Relaxed crystal structures

La6Mg23Si (Fm-3m), relaxed in r2SCAN:
{"group": "Fm-3m", "cell": {"a": 14.665}, "sites": [["La", "24e", 0.2943, 0, 0], ["Mg", "4a", 0, 0, 0], ["Mg", "24d", 0, 0.25, 0.25], ["Mg", "32f", 0.1224, 0.1224, 0.1224], ["Mg", "32f", 0.3274, 0.3274, 0.3274], ["Si", "4b", 0.5, 0.5, 0.5]]}

Ba6Mg23Si (Fm-3m), relaxed in r2SCAN:
{"group": "Fm-3m", "cell": {"a": 15.312}, "sites": [["Ba", "24e", 0.2907, 0, 0], ["Mg", "4a", 0, 0, 0], ["Mg", "24d", 0, 0.25, 0.25], ["Mg", "32f", 0.1233, 0.1233, 0.1233], ["Mg", "32f", 0.3218, 0.3218, 0.3218], ["Si", "4b", 0.5, 0.5, 0.5]]}

La6Mg23Bi (Fm-3m), relaxed in r2SCAN:
{"group": "Fm-3m", "cell": {"a": 14.729}, "sites": [["La", "24e", 0.2801, 0, 0], ["Mg", "4a", 0, 0, 0], ["Mg", "24d", 0, 0.25, 0.25], ["Mg", "32f", 0.1243, 0.1243, 0.1243], ["Mg", "32f", 0.3284, 0.3284, 0.3284], ["Bi", "4b", 0.5, 0.5, 0.5]]}

Sr6Mg23Bi (Fm-3m), relaxed in r2SCAN:
{"group": "Fm-3m", "cell": {"a": 15.047}, "sites": [["Sr", "24e", 0.2856, 0, 0], ["Mg", "4a", 0, 0, 0], ["Mg", "24d", 0, 0.25, 0.25], ["Mg", "32f", 0.1234, 0.1234, 0.1234], ["Mg", "32f", 0.3246, 0.3246, 0.3246], ["Bi", "4b", 0.5, 0.5, 0.5]]}

NaSr6Mg23 (Fm-3m), relaxed in r2SCAN:
{"group": "Fm-3m", "cell": {"a": 15.042}, "sites": [["Sr", "24e", 0.2758, 0, 0], ["Mg", "4a", 0, 0, 0], ["Mg", "24d", 0, 0.25, 0.25], ["Mg", "32f", 0.1244, 0.1244, 0.1244], ["Mg", "32f", 0.3261, 0.3261, 0.3261], ["Na", "4b", 0.5, 0.5, 0.5]]}

LiSr6Mg23 (Fm-3m), relaxed in r2SCAN:
{"group": "Fm-3m", "cell": {"a": 15.005}, "sites": [["Sr", "24e", 0.2808, 0, 0], ["Mg", "4a", 0, 0, 0], ["Mg", "24d", 0, 0.25, 0.25], ["Mg", "32f", 0.1237, 0.1237, 0.1237], ["Mg", "32f", 0.3257, 0.3257, 0.3257], ["Li", "4b", 0.5, 0.5, 0.5]]}

Sr6Mg23In (Fm-3m), relaxed in r2SCAN:
{"group": "Fm-3m", "cell": {"a": 15.024}, "sites": [["Sr", "24e", 0.2829, 0, 0], ["Mg", "4a", 0, 0, 0], ["Mg", "24d", 0, 0.25, 0.25], ["Mg", "32f", 0.1235, 0.1235, 0.1235], ["Mg", "32f", 0.3257, 0.3257, 0.3257], ["In", "4b", 0.5, 0.5, 0.5]]}

Sr6Mg23Cd (Fm-3m), relaxed in r2SCAN:
{"group": "Fm-3m", "cell": {"a": 14.998}, "sites": [["Sr", "24e", 0.2819, 0, 0], ["Mg", "4a", 0, 0, 0], ["Mg", "24d", 0, 0.25, 0.25], ["Mg", "32f", 0.1234, 0.1234, 0.1234], ["Mg", "32f", 0.3255, 0.3255, 0.3255], ["Cd", "4b", 0.5, 0.5, 0.5]]}

Sr6Mg23Zn (Fm-3m), relaxed in r2SCAN:
{"group": "Fm-3m", "cell": {"a": 14.951}, "sites": [["Sr", "24e", 0.2864, 0, 0], ["Mg", "4a", 0, 0, 0], ["Mg", "24d", 0, 0.25, 0.25], ["Mg", "32f", 0.1228, 0.1228, 0.1228], ["Mg", "32f", 0.3255, 0.3255, 0.3255], ["Zn", "4b", 0.5, 0.5, 0.5]]}
